Relaxed structures: P-4m2 Ga2AsP(100) [zincblende (110)] on I4/mmm Bi2O2Te(103)

3 cells of Ga2AsP(100) on 2 of Bi2O2Te(103), with [010] along [010]; the film is strained by +4.5% and +1.7% in the plane and −1.6% along its normal. The learned potential PET-MAD placed the film on the substrate, for up to three pairs of terminations. DFT then relaxed up to 6 Å on each side of the interface, with the rest of the substrate held and the rest of the film rigid, and the same atoms of each slab alone.

The interface (18 As, 32 Bi, 36 Ga, 32 O, 18 P and 16 Te atoms), relaxed in r2SCAN+rVV10:
152
Lattice="3.9797 0 0 0 17.4279 0 0 0 60.48" pbc="T T F"
O 1.978 6.606 7.742
O 3.967 15.32 7.742
Bi 1.98 4.42 8.259
Bi 3.97 13.134 8.259
Te 3.973 1.726 8.362
Te 1.983 10.44 8.362
Bi 3.947 7.449 8.516
Bi 1.957 16.163 8.516
O 3.97 5.284 9.045
O 1.98 13.998 9.045
O 1.986 4.036 10.458
O 3.976 12.75 10.458
Bi 1.992 1.733 10.903
Bi 0.002 10.447 10.903
Te 1.998 7.667 11.144
Te 0.008 16.381 11.144
Bi 3.977 4.835 11.397
Bi 1.987 13.549 11.397
O 0.002 2.665 11.906
O 1.991 11.379 11.906
O 1.99 1.242 13.326
O 0 9.956 13.326
Bi 0 7.698 13.934
Bi 1.99 16.412 13.934
Te 1.99 4.917 14.051
Te 0 13.631 14.051
Bi 0 2.137 14.168
Bi 1.99 10.851 14.168
O 1.99 8.593 14.776
O 0 17.307 14.776
O 0 7.23 16.225
O 1.99 15.944 16.225
Bi 0 4.971 16.833
Bi 1.99 13.685 16.833
Te 1.99 2.191 16.95
Te 0 10.905 16.95
Bi 1.99 8.125 17.067
Bi 0 16.839 17.067
O 1.99 5.867 17.675
O 0 14.581 17.675
O 0 4.503 19.125
O 1.99 13.217 19.125
Bi 0 2.245 19.732
Bi 1.99 10.959 19.732
Te 0 8.179 19.849
Te 1.99 16.893 19.849
Bi 1.99 5.399 19.966
Bi 0 14.113 19.966
O 1.99 3.14 20.574
O 0 11.854 20.574
O 0 1.777 22.024
O 1.99 10.491 22.024
Bi 1.99 8.233 22.631
Bi 0 16.947 22.631
Te 0 5.453 22.749
Te 1.99 14.167 22.749
Bi 1.99 2.672 22.866
Bi 0 11.386 22.866
O 1.99 0.414 23.473
O 0 9.128 23.473
O 1.991 7.825 24.932
O 0 16.561 24.929
Te 1.991 11.338 25.543
Bi 0.001 14.317 25.53
Bi 1.991 5.559 25.574
Bi 1.99 0.044 25.701
Bi 0 8.856 25.659
Te 0 2.705 25.76
O 1.991 15.197 26.211
O 0.001 6.461 26.35
O 1.991 5.315 27.819
O 0.002 13.947 27.782
Bi 0.001 6.128 28.534
Bi 0.002 11.491 28.641
Bi 1.992 14.6 28.608
Bi 1.992 2.74 28.944
Te 1.992 8.824 29.035
Te 0.002 0.338 29.091
O 1.992 12.528 29.062
O 0.002 4.152 29.561
Ga 0.003 10.773 31.321
Ga 0.002 4.285 31.487
P 1.993 9.385 31.497
P 1.993 15.063 31.456
Ga 0.002 16.375 31.457
P 1.992 3.077 31.626
As 0.003 6.201 33.083
Ga 1.993 7.684 33.175
As 0.003 12.162 33.312
Ga 1.993 13.608 33.308
As 0.003 0.378 33.411
Ga 1.993 1.748 33.525
Ga 0.004 4.749 35.149
P 1.993 9.114 35.146
P 1.993 3.366 35.248
Ga 0.003 10.533 35.165
P 1.994 14.944 35.27
Ga 0.004 16.269 35.276
As 0.003 0.424 37.135
Ga 1.994 1.9 37.134
As 0.003 6.234 37.135
Ga 1.994 7.71 37.134
As 0.003 12.043 37.135
Ga 1.994 13.519 37.134
P 1.994 3.331 39.059
Ga 0.006 4.721 39.061
P 1.994 9.141 39.059
Ga 0.006 10.53 39.061
P 1.994 14.95 39.059
Ga 0.006 16.339 39.061
As 0.003 0.424 40.986
Ga 1.994 1.9 40.985
As 0.003 6.234 40.986
Ga 1.994 7.71 40.985
As 0.003 12.043 40.986
Ga 1.994 13.519 40.985
P 1.994 3.331 42.91
Ga 0.006 4.721 42.912
P 1.994 9.141 42.91
Ga 0.006 10.53 42.912
P 1.994 14.95 42.91
Ga 0.006 16.339 42.912
As 0.003 0.424 44.837
Ga 1.994 1.9 44.835
As 0.003 6.234 44.837
Ga 1.994 7.71 44.835
As 0.003 12.043 44.837
Ga 1.994 13.519 44.835
P 1.994 3.331 46.761
Ga 0.006 4.721 46.763
P 1.994 9.141 46.761
Ga 0.006 10.53 46.763
P 1.994 14.95 46.761
Ga 0.006 16.339 46.763
As 0.005 0.398 48.711
Ga 1.996 1.892 48.665
As 0.005 6.208 48.711
Ga 1.996 7.701 48.665
As 0.005 12.017 48.711
Ga 1.996 13.51 48.665
P 1.993 3.34 50.594
P 1.993 9.149 50.594
P 1.993 14.959 50.594
Ga 0.006 4.72 50.711
Ga 0.006 10.53 50.711
Ga 0.006 16.339 50.711
Ga 1.987 1.491 52.051
Ga 1.987 7.301 52.051
Ga 1.987 13.11 52.051
As 3.976 0.297 52.764
As 3.976 6.106 52.764
As 3.976 11.915 52.764

The strained slab of P-4m2 Ga2AsP(100) [zincblende (110)] alone (18 As, 36 Ga and 18 P atoms), relaxed in r2SCAN+rVV10:
72
Lattice="3.9797 0 0 0 17.4279 0 0 0 34.56" pbc="T T F"
P 1.993 3.216 6.529
P 1.993 9.025 6.529
P 1.993 14.835 6.529
Ga 0.003 4.346 7.065
Ga 0.003 10.155 7.065
Ga 0.003 15.965 7.065
As 0.004 0.457 8.536
Ga 1.994 1.923 8.52
As 0.004 6.266 8.536
Ga 1.994 7.732 8.52
As 0.004 12.075 8.536
Ga 1.994 13.541 8.52
P 1.994 3.321 10.484
Ga 0.004 4.711 10.484
P 1.994 9.13 10.484
Ga 0.004 10.521 10.484
P 1.994 14.94 10.484
Ga 0.004 16.33 10.485
As 0.003 0.431 12.408
Ga 1.994 1.907 12.406
As 0.003 6.24 12.408
Ga 1.994 7.716 12.406
As 0.003 12.049 12.408
Ga 1.994 13.525 12.406
P 1.994 3.338 14.331
Ga 0.006 4.727 14.333
P 1.994 9.147 14.331
Ga 0.006 10.536 14.333
P 1.994 14.956 14.331
Ga 0.006 16.345 14.333
As 0.003 0.431 16.258
Ga 1.994 1.907 16.257
As 0.003 6.24 16.258
Ga 1.994 7.716 16.257
As 0.003 12.049 16.258
Ga 1.994 13.525 16.257
P 1.994 3.338 18.182
Ga 0.006 4.727 18.184
P 1.994 9.147 18.182
Ga 0.006 10.536 18.184
P 1.994 14.956 18.182
Ga 0.006 16.345 18.184
As 0.003 0.431 20.109
Ga 1.994 1.907 20.107
As 0.003 6.24 20.109
Ga 1.994 7.716 20.107
As 0.003 12.049 20.109
Ga 1.994 13.525 20.107
P 1.994 3.338 22.033
Ga 0.006 4.727 22.035
P 1.994 9.147 22.033
Ga 0.006 10.536 22.035
P 1.994 14.956 22.033
Ga 0.006 16.345 22.035
Ga 1.996 1.898 23.937
Ga 1.996 7.707 23.937
Ga 1.996 13.517 23.937
As 0.005 0.405 23.983
As 0.005 6.214 23.983
As 0.005 12.023 23.983
P 1.993 3.346 25.866
P 1.993 9.156 25.866
P 1.993 14.965 25.866
Ga 0.006 4.727 25.983
Ga 0.006 10.536 25.983
Ga 0.006 16.345 25.983
Ga 1.987 1.498 27.323
Ga 1.987 7.307 27.323
Ga 1.987 13.116 27.323
As 3.976 0.303 28.036
As 3.976 6.112 28.036
As 3.976 11.922 28.036

The interface (18 As, 32 Bi, 36 Ga, 32 O, 18 P and 16 Te atoms), relaxed in r2SCAN+rVV10:
152
Lattice="3.9797 0 0 0 17.4279 0 0 0 60.48" pbc="T T F"
O 1.978 6.606 7.754
O 3.967 15.32 7.754
Bi 1.98 4.42 8.271
Bi 3.97 13.134 8.271
Te 3.973 1.726 8.374
Te 1.983 10.44 8.374
Bi 3.947 7.449 8.528
Bi 1.957 16.163 8.528
O 3.97 5.284 9.057
O 1.98 13.998 9.057
O 1.986 4.036 10.47
O 3.976 12.75 10.47
Bi 1.992 1.733 10.915
Bi 0.002 10.447 10.915
Te 1.998 7.667 11.156
Te 0.008 16.381 11.156
Bi 3.977 4.835 11.409
Bi 1.987 13.549 11.409
O 0.002 2.665 11.918
O 1.991 11.379 11.918
O 1.99 1.242 13.338
O 0 9.956 13.338
Bi 0 7.698 13.946
Bi 1.99 16.412 13.946
Te 1.99 4.917 14.063
Te 0 13.631 14.063
Bi 0 2.137 14.18
Bi 1.99 10.851 14.18
O 1.99 8.593 14.788
O 0 17.307 14.788
O 0 7.23 16.238
O 1.99 15.944 16.238
Bi 0 4.971 16.845
Bi 1.99 13.685 16.845
Te 1.99 2.191 16.962
Te 0 10.905 16.962
Bi 1.99 8.125 17.08
Bi 0 16.839 17.08
O 1.99 5.867 17.687
O 0 14.581 17.687
O 0 4.503 19.137
O 1.99 13.217 19.137
Bi 0 2.245 19.745
Bi 1.99 10.959 19.745
Te 0 8.179 19.862
Te 1.99 16.893 19.862
Bi 1.99 5.399 19.979
Bi 0 14.113 19.979
O 1.99 3.14 20.586
O 0 11.854 20.586
O 0 1.777 22.036
O 1.99 10.491 22.036
Bi 1.99 8.233 22.644
Bi 0 16.947 22.644
Te 0 5.453 22.761
Te 1.99 14.167 22.761
Bi 1.99 2.672 22.878
Bi 0 11.386 22.878
O 1.99 0.414 23.486
O 0 9.128 23.486
O 1.991 7.851 24.936
O 0.001 16.53 24.948
Bi 1.99 5.609 25.522
Te 0.001 2.623 25.578
Bi 0.002 14.29 25.61
Bi 1.99 0.141 25.678
Bi 0.001 8.781 25.701
Te 1.991 11.397 25.781
O 0 6.481 26.2
O 1.992 15.175 26.368
O 1.991 5.306 27.776
O 0.003 14.073 27.859
Bi 0.001 5.967 28.573
Bi 1.993 14.896 28.572
Bi 1.992 2.851 28.717
Te 0.002 0.207 28.941
Bi 3.972 11.475 28.993
O 0.002 3.903 29.069
Te 1.989 9.117 29.238
O 1.998 12.995 29.698
Ga 1.996 2.099 31.428
As 0.007 6.281 31.493
As 0.006 0.593 31.558
Ga 1.997 7.692 31.636
Ga 1.995 13.056 31.622
As 0.006 11.733 31.723
P 1.996 14.842 33.242
Ga 0.007 16.215 33.249
P 1.997 3.373 33.422
Ga 0.008 4.728 33.375
P 1.997 9.029 33.567
Ga 0.007 10.293 33.621
As 0.008 0.341 35.227
Ga 1.998 1.857 35.276
As 0.007 12.019 35.346
Ga 1.997 13.488 35.276
As 0.008 6.154 35.358
Ga 1.998 7.574 35.406
P 1.998 3.26 37.244
Ga 0.009 4.65 37.246
P 1.998 9.07 37.244
Ga 0.009 10.459 37.246
P 1.998 14.879 37.244
Ga 0.009 16.268 37.246
As 0.006 0.353 39.171
Ga 1.997 1.829 39.169
As 0.006 6.163 39.171
Ga 1.997 7.639 39.169
As 0.006 11.972 39.171
Ga 1.997 13.448 39.169
P 1.998 3.26 41.094
Ga 0.009 4.65 41.097
P 1.998 9.07 41.094
Ga 0.009 10.459 41.097
P 1.998 14.879 41.094
Ga 0.009 16.268 41.097
As 0.006 0.353 43.022
Ga 1.997 1.829 43.02
As 0.006 6.163 43.022
Ga 1.997 7.639 43.02
As 0.006 11.972 43.022
Ga 1.997 13.448 43.02
P 1.998 3.26 44.945
Ga 0.009 4.65 44.948
P 1.998 9.07 44.945
Ga 0.009 10.459 44.948
P 1.998 14.879 44.945
Ga 0.009 16.268 44.948
As 0.006 0.353 46.873
Ga 1.997 1.829 46.871
As 0.006 6.163 46.873
Ga 1.997 7.639 46.871
As 0.006 11.972 46.873
Ga 1.997 13.448 46.871
P 1.997 3.241 48.792
Ga 0.009 4.636 48.791
P 1.997 9.05 48.792
Ga 0.009 10.446 48.791
P 1.997 14.86 48.792
Ga 0.009 16.255 48.791
As 0.005 0.371 50.737
As 0.005 6.181 50.737
As 0.005 11.99 50.737
Ga 1.997 1.837 50.757
Ga 1.997 7.646 50.757
Ga 1.997 13.456 50.757
Ga 0.001 4.273 52.224
Ga 0.001 10.082 52.224
Ga 0.001 15.891 52.224
P 1.99 3.132 52.753
P 1.99 8.941 52.753
P 1.99 14.751 52.753

The strained slab of P-4m2 Ga2AsP(100) [zincblende (110)] alone (18 As, 36 Ga and 18 P atoms), relaxed in r2SCAN+rVV10:
72
Lattice="3.9797 0 0 0 17.4279 0 0 0 34.56" pbc="T T F"
As 3.979 0.239 6.524
As 3.979 6.048 6.524
As 3.979 11.857 6.524
Ga 1.99 1.433 7.237
Ga 1.99 7.243 7.237
Ga 1.99 13.052 7.237
Ga 0.009 4.663 8.579
Ga 0.009 10.473 8.579
Ga 0.009 16.282 8.579
P 1.996 3.283 8.694
P 1.996 9.092 8.694
P 1.996 14.901 8.694
As 0.008 0.341 10.58
Ga 1.999 1.834 10.624
As 0.008 6.15 10.58
Ga 1.999 7.643 10.624
As 0.008 11.959 10.579
Ga 1.999 13.452 10.624
P 1.997 3.273 12.527
Ga 0.009 4.662 12.529
P 1.997 9.082 12.527
Ga 0.009 10.472 12.529
P 1.997 14.892 12.527
Ga 0.009 16.281 12.529
As 0.006 0.366 14.454
Ga 1.997 1.842 14.452
As 0.006 6.176 14.454
Ga 1.997 7.652 14.452
As 0.006 11.985 14.454
Ga 1.997 13.461 14.452
P 1.997 3.273 16.378
Ga 0.009 4.662 16.38
P 1.997 9.082 16.378
Ga 0.009 10.472 16.38
P 1.997 14.892 16.378
Ga 0.009 16.281 16.38
As 0.006 0.366 18.305
Ga 1.997 1.842 18.303
As 0.006 6.176 18.305
Ga 1.997 7.652 18.303
As 0.006 11.985 18.305
Ga 1.997 13.461 18.303
P 1.997 3.273 20.228
Ga 0.009 4.662 20.231
P 1.997 9.082 20.228
Ga 0.009 10.472 20.231
P 1.997 14.892 20.228
Ga 0.009 16.281 20.231
As 0.006 0.366 22.156
Ga 1.997 1.842 22.154
As 0.006 6.176 22.156
Ga 1.997 7.652 22.154
As 0.006 11.985 22.156
Ga 1.997 13.461 22.154
P 1.997 3.254 24.075
Ga 0.009 4.649 24.074
P 1.997 9.063 24.075
Ga 0.009 10.459 24.074
P 1.997 14.873 24.075
Ga 0.009 16.268 24.074
As 0.005 0.384 26.02
Ga 1.997 1.85 26.04
As 0.005 6.193 26.02
Ga 1.997 7.659 26.04
As 0.005 12.003 26.02
Ga 1.997 13.468 26.04
Ga 0.001 4.286 27.507
Ga 0.001 10.095 27.507
Ga 0.001 15.904 27.507
P 1.99 3.145 28.036
P 1.99 8.954 28.036
P 1.99 14.764 28.036
